Crystal record: Ti3GaB4 (Pmmm)

Ti3GaB4 was derived from Ti3ZnB4 (Pmmm; itself a constructed crystal) by replacing Zn by Ga.

r2SCAN: meta-GGA DFT (our DFT code), gave the structure
HSE06: hybrid DFT (our DFT code), at the r2SCAN geometry
PBEsol: plane-wave DFT (our DFT code), relaxed for itself

Computing times, on virtual CPUs of a shared AMD EPYC server
Method | k-points | One run
r2SCAN (our DFT code) | 13×12×5 | 46 s on 1 CPU
PBEsol (our DFT code) | 13×12×5 | 28 s on 1 CPU
r2SCAN-L (VASP) | 13×12×5 | not given
r2SCAN+rVV10 (VASP) | 13×12×5 | not given
HSE06 (our DFT code) | 11×10×4 | 57 s on 4 CPUs
One run is the wall time to compute the 8-atom cell from scratch, at fixed geometry with those k-points, plus any analysis of its bands, orbitals and charges, which differs between methods.

The resistivity is only the part that phonons cause in a perfect, ordered crystal, by the Boltzmann equation with harmonic phonons and no thermal expansion. In tests, half of 74 compounds measured 1.1 to 2 times r2SCAN's value, or 1.2 to 2.1 times PBEsol's, in part from their defects. A quarter measured more, carbides often several times as much, and a few about a third less than was computed. The mean over directions is the inverse of the mean conductivity, and is near a polycrystal's value. HSE06 tends to make a metal's bands too wide and its moments too large, so a GGA is often nearer to measurement. The density of states is a broadened average over interpolated bands, and can be 20% or more from the value at the Fermi level itself.

Orthorhombic, Pmmm (No. 47), with a = 3.029 Å, b = 3.301 Å, c = 8.134 Å
B 2r (0, 1/2, 0.215), 2t (1/2, 1/2, 0.109)
Ti 1a (0, 0, 0), 2s (1/2, 0, 0.308)
Ga 1g (0, 1/2, 1/2)

Property | r2SCAN | HSE06 | PBEsol
Formation energy (eV/atom) | −0.908 | n/a | −0.918
Volume per atom (Å³) | 10.16 | n/a | 9.99
Resistivity from phonons at 300 K (mean over directions), in μΩ cm | 26.6 | n/a | 23.5
Bulk modulus (GPa) | n/a | n/a | 208
Density of states at E_F (states/eV per atom) | 0.32 | 0.25 | 0.35
Shear modulus (GPa) | n/a | n/a | 178

It has no band gap in r2SCAN, and the states at the Fermi level are mainly Ti d. It has none in HSE06 either.

At 0 K, r2SCAN finds no imaginary vibration in a supercell of 256 atoms.